Relaxed structures from a DFT study of these cases:
- tetrakis(dimethylamido)hafnium adsorbed on a full inhibitor layer of ethanol (bound by EtOH + OH* → C2H5O* + H2O; 3.4 per nm²) on amorphous MoO3 with 4.1 OH per nm² (a model of molybdenum's native oxide)
- the reaction [C2H5O]* + Hf(NMe2)4 → NMe2* + [C2H5O]Hf(NMe2)3 (Hf(NMe2)4 = tetrakis(dimethylamido)hafnium) at a full inhibitor layer of ethanol (bound by EtOH + OH* → C2H5O* + H2O; 3.4 per nm²) on amorphous MoO3 with 4.1 OH per nm² (a model of molybdenum's native oxide)
- the reaction O-H* + Hf(NMe2)4 → O-Hf(NMe2)3* + HNMe2 (Hf(NMe2)4 = tetrakis(dimethylamido)hafnium) at a full inhibitor layer of ethanol (bound by EtOH + OH* → C2H5O* + H2O; 3.4 per nm²) on amorphous MoO3 with 4.1 OH per nm² (a model of molybdenum's native oxide)
- tetrakis(dimethylamido)hafnium adsorbed on a full inhibitor layer of ethanol (bound by EtOH + OH* → C2H5O* + H2O; 3.4 per nm²), less one molecule per cell, on amorphous MoO3 with 4.1 OH per nm² (a model of molybdenum's native oxide)
- the reaction O-H* + Hf(NMe2)4 → O-Hf(NMe2)3* + HNMe2 (Hf(NMe2)4 = tetrakis(dimethylamido)hafnium) at a full inhibitor layer of ethanol (bound by EtOH + OH* → C2H5O* + H2O; 3.4 per nm²), less one molecule per cell, on amorphous MoO3 with 4.1 OH per nm² (a model of molybdenum's native oxide)
- the reaction [C2H5O]* + Hf(NMe2)4 → NMe2* + [C2H5O]Hf(NMe2)3 (Hf(NMe2)4 = tetrakis(dimethylamido)hafnium) at a full inhibitor layer of ethanol (bound by EtOH + OH* → C2H5O* + H2O; 3.4 per nm²), less one molecule per cell, on amorphous MoO3 with 4.1 OH per nm² (a model of molybdenum's native oxide)
- the reaction Hf(NMe2)4 → Hf(NMe2)3* + NMe2* (Hf(NMe2)4 = tetrakis(dimethylamido)hafnium) at a full inhibitor layer of ethanol (bound by EtOH + OH* → C2H5O* + H2O; 3.4 per nm²), less one molecule per cell, on amorphous MoO3 with 4.1 OH per nm² (a model of molybdenum's native oxide)

They can include metastable forms and reference structures, such as a clean host or a free molecule. Learned potentials proposed many of the starting structures, and made any amorphous part.

A slab (C18H50HfMo24N4O75), relaxed in r2SCAN+rVV10 with the first 43 atoms held:
172
Lattice="13 0 0 -6.5 11.2583 0 0 0 30" pbc="T T F"
O -2.151 4.494 6
O -0.95 9.185 7.229
O 8.567 1.091 7.396
Mo -2.117 4.834 7.626
O -1.539 6.527 7.747
O 6.435 5.624 7.984
O 9.152 5.327 8.115
O -0.499 4.087 8.322
O 10.257 3.019 8.43
O 5.813 8.746 8.506
O 2.169 2.164 8.592
O 3.189 4.625 8.637
Mo -1.074 8.255 8.609
O 0.763 7.199 8.722
Mo 8.963 1.84 8.828
O 2.924 8.847 8.979
O 7.749 3.328 9.081
Mo 7.602 5.463 9.164
O -2.623 8.65 9.317
O 4.824 2.537 9.488
Mo 2.947 3.269 9.6
O 0.022 9.267 9.84
O 9.829 0.616 9.915
O -0.38 1.605 9.937
O 7.693 7.056 9.885
Mo 1.635 8.255 9.87
Mo -0.291 3.282 9.985
O -5.095 9.765 10.029
O 7.378 1.193 10.089
Mo 6.277 8.704 10.109
O -2.503 11.09 10.23
Mo 6.331 2.698 10.397
O 1.331 3.843 10.587
O 6.424 4.612 10.554
O -1.199 6.78 10.633
O 5.244 7.024 10.683
O 5.21 9.742 10.908
Mo -3.538 9.984 10.949
O 9.081 5.018 10.977
O -1.529 3.874 11.064
O 2.178 7.141 11.236
O 3.85 4.557 11.278
O 2.118 9.838 11.312
O 3.018 2.057 11.451
Mo 9.035 0.244 11.624
O 9.093 2.463 11.698
Mo 4.886 5.779 11.893
O -2.707 8.591 11.986
O 5.958 2.444 12.054
Mo 9.677 4.047 12.288
Mo -1.501 7.23 12.256
O -4.091 10.9 12.348
O 7.166 8.276 12.409
O 10.321 0.186 12.689
O 0.163 7.742 12.732
O 7.555 0.542 12.822
O -2.126 5.733 12.947
O 6.151 5.203 13.038
Mo 2.757 1.703 13.129
O 0.849 1.951 13.119
O 3.877 6.636 13.116
Mo 1.911 6.945 13.217
O 11.072 3.023 13.532
O 4.528 0.752 13.562
O 8.606 4.373 13.646
O 1.363 5.411 13.667
Mo 6.269 1.204 13.926
O 3.299 3.113 13.871
Mo 7.19 8.352 14.139
Mo -0.57 2.176 14.309
O -1.758 8.001 14.429
O 6.559 2.817 14.623
O 2.067 7.911 14.603
O -4.414 9.207 14.708
O 5.735 9.228 14.76
Mo 6.769 4.806 14.85
O 7.327 6.713 14.879
H -2.161 10.711 14.879
O 11.944 0.635 15.001
O 2.273 0.796 15.023
O 6.514 0.199 15.263
O -0.038 3.138 15.599
H -1.4 5.587 15.6
O 5.324 4.967 15.666
O -2.338 10.364 15.778
H 1.404 9.684 15.922
H 1.457 5.328 16.025
O 3.337 10.287 15.985
Mo -2.125 8.339 16.078
H 10.246 4.687 16.289
H 3.108 3.486 16.411
Mo 5.107 10.202 16.38
Mo -4.185 10.981 16.43
O 7.865 4.452 16.514
C -2.052 5.503 16.475
H 3.048 5.966 16.46
O -2.872 6.701 16.58
C 2.093 10.103 16.651
O -5.9 10.552 16.682
C 2.194 5.391 16.825
O -0.651 8.327 16.899
H 1.75 11.113 16.897
H 5.452 2.624 17.141
C 2.633 4.008 17.25
H 6.084 0.97 17.281
O -3.613 9.142 17.317
O 5.156 8.828 17.36
H 1.775 3.398 17.559
H -0.623 4.41 17.603
H 2.529 8.22 17.586
O 11.425 0.273 17.7
O 2.694 0.716 17.746
H -0.176 1.77 17.683
C -1.252 5.292 17.739
H 1.746 5.924 17.669
H 8.145 7.543 17.708
C 5.829 1.874 17.841
H -0.598 6.146 17.923
C 2.204 9.223 17.866
C -4.448 8.41 18.236
O 3.542 4.078 18.328
Mo 7.539 4.166 18.263
H 1.211 9.141 18.31
C 12.318 1.115 18.401
H 5.025 1.655 18.547
H 7.72 9.062 18.507
N 7.004 2.368 18.555
H -1.911 5.139 18.593
H 2.901 9.634 18.601
H 0.082 0.498 18.889
H 10.791 2.548 18.927
O 6.212 5.224 18.864
H 7.9 0.517 18.967
O 8.931 4.373 19.199
H -2.813 7.364 19.168
C 11.54 1.925 19.416
C 7.573 1.419 19.495
H 5.864 7.709 19.506
C -3.654 7.997 19.452
Hf 4.371 4.95 19.826
H 1.001 7.185 19.834
H 0.472 4.885 19.938
H 8.425 1.858 20.01
H -0.781 2.582 19.965
H -3.279 8.873 19.984
H 11.042 1.268 20.132
H 3.278 2.054 20.135
H 8.707 7.421 20.127
H 2.688 7.72 20.076
H 6.814 1.128 20.229
N 2.365 5.678 20.332
C 1.917 7.035 20.421
H 1.679 3.708 20.502
C 5.537 7.84 20.537
C 1.321 4.731 20.62
H 4.846 8.7 20.563
H 4.585 1.283 21.045
C 3.877 2.125 21.045
N 4.928 6.637 21.048
N 4.57 3.396 21.111
H 6.41 8.129 21.145
H 1.673 7.296 21.465
H 0.937 4.858 21.643
H 3.217 1.985 21.914
H 6.236 2.626 22.158
C 5.51 3.449 22.214
H 6.063 4.391 22.207
C 4.494 6.808 22.409
H 3.764 7.63 22.514
H 4.023 5.898 22.789
H 5.34 7.06 23.067
H 4.999 3.366 23.185

A slab (C10H27Mo24NO74), relaxed in r2SCAN+rVV10 with the first 43 atoms held:
136
Lattice="13 0 0 -6.5 11.2583 0 0 0 30" pbc="T T F"
O -2.151 4.494 6
O -0.95 9.185 7.229
O 8.567 1.091 7.396
Mo -2.117 4.834 7.626
O -1.539 6.527 7.747
O 6.435 5.624 7.984
O 9.152 5.327 8.115
O -0.499 4.087 8.322
O 10.257 3.019 8.43
O 5.813 8.746 8.506
O 2.169 2.164 8.592
O 3.189 4.625 8.637
Mo -1.074 8.255 8.609
O 0.763 7.199 8.722
Mo 8.963 1.84 8.828
O 2.924 8.847 8.979
O 7.749 3.328 9.081
Mo 7.602 5.463 9.164
O -2.623 8.65 9.317
O 4.824 2.537 9.488
Mo 2.947 3.269 9.6
O 0.022 9.267 9.84
O 9.829 0.616 9.915
O -0.38 1.605 9.937
O 7.693 7.056 9.885
Mo 1.635 8.255 9.87
Mo -0.291 3.282 9.985
O -5.095 9.765 10.029
O 7.378 1.193 10.089
Mo 6.277 8.704 10.109
O -2.503 11.09 10.23
Mo 6.331 2.698 10.397
O 1.331 3.843 10.587
O 6.424 4.612 10.554
O -1.199 6.78 10.633
O 5.244 7.024 10.683
O 5.21 9.742 10.908
Mo -3.538 9.984 10.949
O 9.081 5.018 10.977
O -1.529 3.874 11.064
O 2.178 7.141 11.236
O 3.85 4.557 11.278
O 2.118 9.838 11.312
O 3.012 2.051 11.456
Mo 9.031 0.247 11.626
O 9.094 2.456 11.694
Mo 4.895 5.775 11.889
O -2.731 8.57 11.974
O 5.973 2.457 12.057
Mo 9.68 4.043 12.284
Mo -1.505 7.226 12.26
O 7.046 8.302 12.439
O -4.075 10.901 12.353
O 10.327 0.185 12.673
O 0.155 7.771 12.726
O 7.558 0.55 12.856
O -2.106 5.713 12.938
O 6.167 5.177 13.047
Mo 2.759 1.704 13.145
O 3.925 6.673 13.092
O 0.858 1.963 13.154
Mo 1.993 7.246 13.226
O 11.072 3.007 13.535
O 4.598 0.739 13.555
O 8.607 4.373 13.629
O 3.342 3.11 13.86
Mo 6.289 1.242 13.956
O 1.539 5.95 14.214
Mo 7.12 8.374 14.17
O 2.328 8.604 14.171
Mo -0.596 2.131 14.325
O -1.797 7.956 14.406
O 6.471 2.938 14.583
O -4.491 9.257 14.677
O 7.366 6.681 14.836
H -2.137 10.621 14.815
Mo 6.778 4.84 14.868
O 5.687 9.166 14.884
O 11.886 0.571 14.967
O 2.364 0.797 14.987
O 6.599 0.363 15.361
O -0.091 3.052 15.647
O 5.309 5.12 15.615
H -1.356 5.589 15.708
O -2.302 10.299 15.722
H 10.201 4.669 16.142
Mo -2.147 8.274 16.07
H 1.4 9.57 16.062
O 7.841 4.442 16.343
O 3.311 10.22 16.26
Mo -4.131 10.984 16.412
C -2.123 5.458 16.477
Mo 5.104 10.311 16.514
O -2.948 6.662 16.557
H 2.839 7.577 16.632
O -5.858 10.674 16.651
C 2.151 9.601 16.846
O -0.678 8.223 16.889
H 4.077 3.068 17.157
O -3.616 9.138 17.263
C 2.447 8.235 17.409
H 5.629 1.014 17.505
O 5.345 9.01 17.549
H 1.815 10.303 17.618
O 11.499 0.456 17.718
O 2.807 0.709 17.713
H -0.896 4.257 17.725
C -1.508 5.156 17.82
H 8.143 7.583 17.818
H 1.508 7.815 17.768
H 0.003 1.791 18.056
C 4.516 3.44 18.088
H 4.477 4.528 18.08
H -0.858 5.973 18.142
N 5.892 2.975 18.205
Mo 7.372 4.18 18.193
H 3.155 8.27 18.236
C -4.416 8.471 18.274
C 6.022 1.536 18.383
H 7.068 1.263 18.513
H -5.226 9.151 18.54
C -0.595 1.074 18.627
H -2.274 4.982 18.576
H 3.921 3.052 18.92
O 6.894 5.662 18.874
H 0.08 0.308 19.025
O 8.668 3.468 19.029
H -2.754 7.454 19.192
H 5.446 1.217 19.257
H 10.914 2.471 19.317
C -3.57 8.122 19.471
C 11.621 1.751 19.726
H -3.151 9.02 19.928
H -4.192 7.608 20.206
H 11.067 1.018 20.314
H -0.69 2.277 20.39

A molecule (C8H23HfN3O), relaxed in r2SCAN+rVV10:
36
C8H23HfN3O
C -1.2 -1.109 -3.349
C 0.026 -1.758 -2.733
O 0.264 -1.28 -1.441
H -1.076 -0.025 -3.389
H -2.088 -1.329 -2.753
H -1.366 -1.476 -4.364
H -0.106 -2.846 -2.694
H 0.907 -1.563 -3.358
Hf 0.206 -0.137 0.121
C 2.267 1.683 -1.005
N 1.861 1.03 0.224
C 2.791 1.273 1.303
H 3.254 1.34 -1.349
H 1.551 1.479 -1.81
H 2.32 2.776 -0.887
H 2.468 0.753 2.206
H 2.865 2.346 1.537
H 3.805 0.927 1.053
C -1.476 2.567 0.104
N -1.38 1.126 0.086
C -2.677 0.492 -0.049
H -1.939 2.956 -0.815
H -0.484 3.011 0.201
H -2.089 2.92 0.947
H -2.577 -0.601 -0.061
H -3.343 0.745 0.789
H -3.187 0.784 -0.979
C -0.765 -1.038 2.978
N 0.081 -1.24 1.823
C 0.856 -2.46 1.924
H -1.349 -0.122 2.869
H -1.467 -1.875 3.12
H -0.174 -0.954 3.902
H 1.537 -2.438 2.787
H 0.214 -3.347 2.034
H 1.468 -2.609 1.028

A slab (C16H46HfMo24N4O75), relaxed in r2SCAN+rVV10 with the first 43 atoms held:
166
Lattice="13 0 0 -6.5 11.2583 0 0 0 30" pbc="T T F"
O -2.151 4.494 6
O -0.95 9.185 7.229
O 8.567 1.091 7.396
Mo -2.117 4.834 7.626
O -1.539 6.527 7.747
O 6.435 5.624 7.984
O 9.152 5.327 8.115
O -0.499 4.087 8.322
O 10.257 3.019 8.43
O 5.813 8.746 8.506
O 2.169 2.164 8.592
O 3.189 4.625 8.637
Mo -1.074 8.255 8.609
O 0.763 7.199 8.722
Mo 8.963 1.84 8.828
O 2.924 8.847 8.979
O 7.749 3.328 9.081
Mo 7.602 5.463 9.164
O -2.623 8.65 9.317
O 4.824 2.537 9.488
Mo 2.947 3.269 9.6
O 0.022 9.267 9.84
O 9.829 0.616 9.915
O -0.38 1.605 9.937
O 7.693 7.056 9.885
Mo 1.635 8.255 9.87
Mo -0.291 3.282 9.985
O -5.095 9.765 10.029
O 7.378 1.193 10.089
Mo 6.277 8.704 10.109
O -2.503 11.09 10.23
Mo 6.331 2.698 10.397
O 1.331 3.843 10.587
O 6.424 4.612 10.554
O -1.199 6.78 10.633
O 5.244 7.024 10.683
O 5.21 9.742 10.908
Mo -3.538 9.984 10.949
O 9.081 5.018 10.977
O -1.529 3.874 11.064
O 2.178 7.141 11.236
O 3.85 4.557 11.278
O 2.118 9.838 11.312
O 3.03 2.058 11.468
Mo 9.028 0.25 11.622
O 9.069 2.465 11.705
Mo 4.886 5.778 11.889
O -2.725 8.576 11.964
O 5.966 2.437 12.053
Mo 9.667 4.046 12.291
Mo -1.503 7.24 12.256
O 7.188 8.255 12.364
O -4.074 10.899 12.357
O 10.324 0.203 12.675
O 0.179 7.765 12.708
O 7.549 0.518 12.83
O -2.123 5.75 12.948
O 6.135 5.166 13.044
Mo 2.751 1.695 13.145
O 0.842 1.968 13.076
O 3.892 6.673 13.103
Mo 1.941 7.089 13.211
O 11.059 3.05 13.506
O 4.55 0.765 13.627
O 8.599 4.399 13.641
O 3.282 3.104 13.896
O 1.439 5.619 13.861
Mo 6.301 1.186 13.974
Mo 7.151 8.362 14.096
Mo -0.558 2.235 14.28
O -1.738 8.076 14.368
O 2.169 8.229 14.475
O 6.607 2.834 14.616
O 5.714 9.282 14.617
O -4.44 9.178 14.704
Mo 6.75 4.803 14.849
O 7.2 6.712 14.855
H -2.215 10.793 14.884
O 2.184 0.773 14.994
O 11.941 0.743 15.056
H 2.825 9.501 15.085
O 6.592 0.217 15.322
O -0.013 3.261 15.509
H -1.402 5.667 15.535
O 3.334 10.278 15.471
O 5.282 4.887 15.634
O -2.402 10.414 15.772
H 3.2 6.18 15.997
Mo -2.145 8.396 16.019
H 10.193 4.759 16.101
Mo 4.965 10.223 16.278
H 3.133 3.684 16.367
C -2.111 5.558 16.362
Mo -4.305 10.944 16.403
O 7.851 4.568 16.457
O -2.928 6.758 16.46
O -6.025 10.497 16.628
H 1.616 6.288 16.772
O -0.691 8.349 16.865
H 5.305 1.594 17.024
C 2.698 6.279 16.967
H 1.567 3.869 17.141
O 4.911 8.78 17.137
H 10.807 2.174 17.348
C 2.649 3.903 17.33
O -3.647 9.161 17.283
H 2.985 7.241 17.396
H -0.78 4.402 17.543
O 11.169 0.184 17.629
H -0.492 1.728 17.553
O 2.528 0.683 17.726
C -1.397 5.295 17.664
N 3.064 5.189 17.84
H 8.22 7.526 17.817
C 11.493 1.535 17.917
H -0.733 6.124 17.917
H 0.072 10.888 17.871
H 2.902 3.096 18.024
C 5.642 1.559 18.062
O 6.889 2.288 18.148
Mo 7.384 4.056 18.152
C -4.386 8.434 18.283
C 5.866 0.143 18.522
H -2.108 5.133 18.475
H -1.585 10.866 18.486
H -5.23 9.061 18.581
H 4.916 2.089 18.684
O 6.044 5.011 18.745
H -2.627 7.529 19.127
O 8.729 4.239 19.165
C 11.375 1.783 19.403
H 0.953 4.591 19.357
H 6.236 0.125 19.549
C -3.486 8.117 19.453
H -1.408 2.832 19.614
Hf 4.013 5.349 19.637
H 4.438 9.137 19.595
H 2.965 8.154 19.682
H 10.365 1.57 19.751
H -3.128 9.033 19.925
H 12.083 1.16 19.952
H -4.032 7.53 20.194
C 3.92 8.361 20.174
C 0.919 5.054 20.343
H 0.173 5.864 20.305
N 4.716 7.159 20.284
H 6.546 8.198 20.29
H 2.584 2.796 20.395
H 3.859 1.594 20.634
N 4.505 3.61 20.683
N 2.215 5.55 20.727
H 6.206 2.36 20.872
C 3.509 2.592 20.939
H 6.632 6.52 20.852
C 6.013 7.42 20.855
H 0.54 4.316 21.069
H 6.493 4.082 21.177
H 3.692 8.781 21.167
C 5.766 3.277 21.299
H 5.936 7.776 21.895
H 3.257 2.535 22.009
C 2.174 6.134 22.044
H 1.49 6.997 22.082
H 5.648 3.095 22.377
H 3.164 6.472 22.35
H 1.805 5.41 22.787

A slab (C16H46HfMo24N4O75), relaxed in r2SCAN+rVV10 with the first 43 atoms held:
166
Lattice="13 0 0 -6.5 11.2583 0 0 0 30" pbc="T T F"
O -2.151 4.494 6
O -0.95 9.185 7.229
O 8.567 1.091 7.396
Mo -2.117 4.834 7.626
O -1.539 6.527 7.747
O 6.435 5.624 7.984
O 9.152 5.327 8.115
O -0.499 4.087 8.322
O 10.257 3.019 8.43
O 5.813 8.746 8.506
O 2.169 2.164 8.592
O 3.189 4.625 8.637
Mo -1.074 8.255 8.609
O 0.763 7.199 8.722
Mo 8.963 1.84 8.828
O 2.924 8.847 8.979
O 7.749 3.328 9.081
Mo 7.602 5.463 9.164
O -2.623 8.65 9.317
O 4.824 2.537 9.488
Mo 2.947 3.269 9.6
O 0.022 9.267 9.84
O 9.829 0.616 9.915
O -0.38 1.605 9.937
O 7.693 7.056 9.885
Mo 1.635 8.255 9.87
Mo -0.291 3.282 9.985
O -5.095 9.765 10.029
O 7.378 1.193 10.089
Mo 6.277 8.704 10.109
O -2.503 11.09 10.23
Mo 6.331 2.698 10.397
O 1.331 3.843 10.587
O 6.424 4.612 10.554
O -1.199 6.78 10.633
O 5.244 7.024 10.683
O 5.21 9.742 10.908
Mo -3.538 9.984 10.949
O 9.081 5.018 10.977
O -1.529 3.874 11.064
O 2.178 7.141 11.236
O 3.85 4.557 11.278
O 2.118 9.838 11.312
O 2.997 2.077 11.464
Mo 9.024 0.254 11.624
O 9.077 2.46 11.693
Mo 4.896 5.77 11.89
O -2.659 8.632 12.031
O 5.98 2.441 12.054
Mo -1.489 7.25 12.249
Mo 9.671 4.04 12.286
O 7.305 8.225 12.32
O -4.112 10.894 12.335
O 10.339 0.207 12.649
O 0.172 7.758 12.74
O 7.566 0.527 12.879
O 6.121 5.153 13.05
O -2.156 5.795 12.972
Mo 2.726 1.694 13.139
O 0.806 1.904 13.085
O 3.896 6.675 13.105
Mo 1.97 7.076 13.213
O 4.516 0.832 13.484
O 11.064 3.095 13.523
O 8.585 4.378 13.618
Mo 6.23 1.188 13.926
O 3.188 3.108 13.923
O 1.436 5.62 13.865
Mo 7.243 8.331 14.051
Mo -0.57 2.231 14.289
O 2.146 8.236 14.469
O 5.767 9.233 14.492
O 6.554 2.813 14.606
O -1.595 8.079 14.666
O -4.339 9.126 14.692
O 7.266 6.684 14.817
Mo 6.78 4.78 14.865
H 2.815 9.532 14.947
O 2.258 0.695 15.011
O 11.906 0.742 15.043
O 6.328 0.146 15.287
O 3.343 10.324 15.272
O 0.042 3.214 15.523
H -1.309 5.703 15.629
O 5.331 4.937 15.679
H -1.609 10.784 15.731
H 10.216 4.734 15.771
Mo 4.937 10.129 16.147
O -2.359 10.304 16.173
C -2.146 5.451 16.288
Mo -2.193 8.292 16.253
H 4.679 2.344 16.409
O 7.958 4.445 16.361
H 1.307 7.075 16.417
Mo -4.346 10.853 16.398
O -2.983 6.632 16.496
O 6.926 10.385 16.485
H 1.31 5.334 16.755
O 4.745 8.65 16.917
H 2.793 6.283 16.952
H 1.435 9.884 17.048
C 1.701 6.308 17.082
H 7.196 0.211 17.304
H 7.422 7.787 17.256
O -0.822 8.212 17.325
O -3.868 8.972 17.324
H -1.024 4.078 17.449
H -0.53 1.572 17.479
H 10.746 1.996 17.469
C 4.825 2.263 17.493
O 11.157 0.002 17.577
C -1.659 4.947 17.622
O 2.313 0.588 17.752
H 4.612 1.237 17.797
O 6.219 2.47 17.752
C 1.271 10.668 17.79
C 11.497 1.34 17.923
H 4.195 4.272 17.907
H 2.913 3.055 17.959
Mo 7.412 3.851 18.04
C 8.149 8.143 17.993
H -1.05 5.702 18.121
H 2.247 11.102 18.062
C 3.954 3.254 18.213
H -2.488 4.662 18.269
H 8.684 7.272 18.373
N 1.335 6.59 18.454
H 6.816 9.677 18.755
O 8.734 3.221 18.909
O 6.732 5.145 18.91
N 0.595 10.153 18.942
H 1.372 4.566 19.058
C 7.466 8.884 19.12
H 4.072 3.17 19.296
Hf 0.267 8.106 19.282
C 11.517 1.491 19.425
C 1.763 5.548 19.362
H 2.859 5.474 19.4
H 3.199 8.637 19.413
H 6.222 0.7 19.586
H -1.249 2.526 19.678
H 6.856 8.166 19.672
H 10.539 1.257 19.847
H -4.804 9.322 19.801
H 12.273 0.84 19.867
C 0.363 11.147 19.956
H 7.809 0.358 20.27
H -2.105 9.432 20.339
H 1.425 5.753 20.383
N -1.27 7.497 20.447
C 3.031 8.734 20.487
H -0.824 5.457 20.668
H -2.547 5.839 20.728
H -3.263 8.142 20.67
N 1.678 8.378 20.838
H 3.265 9.771 20.779
H -0.102 10.706 20.841
C -2.24 8.485 20.875
C -1.548 6.196 21.015
H 3.757 8.086 21.003
H -2.174 8.695 21.954
H -1.511 6.217 22.115
C 1.446 8.462 22.252
H 0.425 8.162 22.493
H 1.609 9.485 22.63
H 2.143 7.816 22.81

A slab (C16H46HfMo24N4O75), relaxed in r2SCAN+rVV10 with the first 43 atoms held:
166
Lattice="13 0 0 -6.5 11.2583 0 0 0 30" pbc="T T F"
O -2.151 4.494 6
O -0.95 9.185 7.229
O 8.567 1.091 7.396
Mo -2.117 4.834 7.626
O -1.539 6.527 7.747
O 6.435 5.624 7.984
O 9.152 5.327 8.115
O -0.499 4.087 8.322
O 10.257 3.019 8.43
O 5.813 8.746 8.506
O 2.169 2.164 8.592
O 3.189 4.625 8.637
Mo -1.074 8.255 8.609
O 0.763 7.199 8.722
Mo 8.963 1.84 8.828
O 2.924 8.847 8.979
O 7.749 3.328 9.081
Mo 7.602 5.463 9.164
O -2.623 8.65 9.317
O 4.824 2.537 9.488
Mo 2.947 3.269 9.6
O 0.022 9.267 9.84
O 9.829 0.616 9.915
O -0.38 1.605 9.937
O 7.693 7.056 9.885
Mo 1.635 8.255 9.87
Mo -0.291 3.282 9.985
O -5.095 9.765 10.029
O 7.378 1.193 10.089
Mo 6.277 8.704 10.109
O -2.503 11.09 10.23
Mo 6.331 2.698 10.397
O 1.331 3.843 10.587
O 6.424 4.612 10.554
O -1.199 6.78 10.633
O 5.244 7.024 10.683
O 5.21 9.742 10.908
Mo -3.538 9.984 10.949
O 9.081 5.018 10.977
O -1.529 3.874 11.064
O 2.178 7.141 11.236
O 3.85 4.557 11.278
O 2.118 9.838 11.312
O 3.026 2.059 11.472
Mo 9.029 0.249 11.623
O 9.076 2.472 11.716
Mo 4.885 5.779 11.892
O 5.953 2.422 12.047
O -2.713 8.587 11.97
Mo 9.67 4.053 12.294
Mo -1.494 7.251 12.253
O 7.246 8.231 12.366
O -4.087 10.898 12.353
O 10.329 0.206 12.67
O 0.188 7.776 12.697
O 7.552 0.52 12.822
O 6.139 5.187 13.039
O -2.127 5.77 12.954
Mo 2.748 1.69 13.146
O 0.835 1.983 13.08
O 3.884 6.673 13.113
Mo 1.944 7.089 13.208
O 11.071 3.078 13.523
O 4.523 0.753 13.629
O 8.604 4.406 13.653
O 1.422 5.619 13.848
O 3.273 3.1 13.907
Mo 6.287 1.173 13.961
Mo 7.195 8.346 14.096
Mo -0.549 2.255 14.293
O -1.696 8.12 14.379
O 2.154 8.227 14.482
O 6.596 2.812 14.583
O 5.763 9.317 14.565
O -4.376 9.127 14.725
Mo 6.748 4.788 14.845
O 7.195 6.714 14.878
H -2.229 10.833 14.929
O 2.153 0.763 14.992
O 11.947 0.754 15.048
H 2.801 9.53 15.025
O 6.579 0.182 15.297
O 3.321 10.316 15.379
O 0.004 3.263 15.54
O 5.279 4.871 15.63
H -1.458 5.742 15.555
H 10.031 4.854 15.753
O -2.416 10.447 15.815
H 3.258 6.212 15.896
Mo -2.212 8.421 16.002
H 3.199 3.715 16.217
C -2.308 5.583 16.225
Mo 4.949 10.197 16.196
O -3.085 6.804 16.34
Mo -4.335 10.963 16.423
O 7.782 4.399 16.529
H 1.651 6.167 16.611
O -6.046 10.471 16.627
C 2.721 6.259 16.854
O -0.819 8.305 16.95
O 4.832 8.714 16.983
H 8.357 0.322 17.136
H 1.698 3.796 17.116
C 2.79 3.891 17.223
H 2.919 7.231 17.302
O -3.682 9.2 17.319
H -0.564 1.7 17.412
H -1.252 4.226 17.469
H 5.902 0.104 17.556
O 11.157 0.105 17.595
C -1.848 5.133 17.587
O 2.451 0.736 17.732
N 3.159 5.192 17.7
H 8.099 7.594 17.731
O 6.406 2.056 17.787
H 3.141 3.099 17.888
H -1.217 5.895 18.048
C 11.729 1.284 18.136
Mo 7.143 3.708 18.076
C 7.976 0.228 18.152
C 6.541 0.683 18.223
H -2.693 4.922 18.244
H 10.909 2 18.265
C -4.471 8.452 18.259
H 1.529 10.43 18.428
H 7.712 9.098 18.589
H 0.759 6.928 18.701
H 8.608 0.796 18.838
O 5.882 4.749 18.777
H 0.484 4.423 19.042
H 5.962 7.429 18.994
H -2.776 7.406 19.075
H 6.144 0.632 19.24
O 8.433 3.575 19.159
H 0.235 0.288 19.306
H 4.405 2.282 19.429
C -3.611 8.016 19.421
C 12.403 0.978 19.455
Hf 4 5.317 19.636
H 5.207 8.898 19.609
C 1.247 6.933 19.687
H 1.969 7.751 19.702
H -0.201 1.901 19.883
C 5.565 7.898 19.897
C 0.956 4.591 20.023
N 1.895 5.681 19.981
H -3.216 8.882 19.955
H -4.205 7.417 20.115
H 11.695 0.543 20.162
H 1.456 3.67 20.325
H 0.455 7.143 20.422
C 4.175 2.355 20.495
N 4.503 7.095 20.471
H 6.396 8.029 20.606
H 3.286 1.73 20.675
H 0.136 4.803 20.726
N 3.964 3.727 20.896
H 5.012 1.9 21.048
H 3.596 8.732 21.445
C 3.949 7.711 21.656
H 3.099 7.137 22.028
C 3.623 3.833 22.297
H 2.695 3.288 22.532
H 4.692 7.787 22.463
H 3.475 4.877 22.584
H 4.415 3.42 22.938
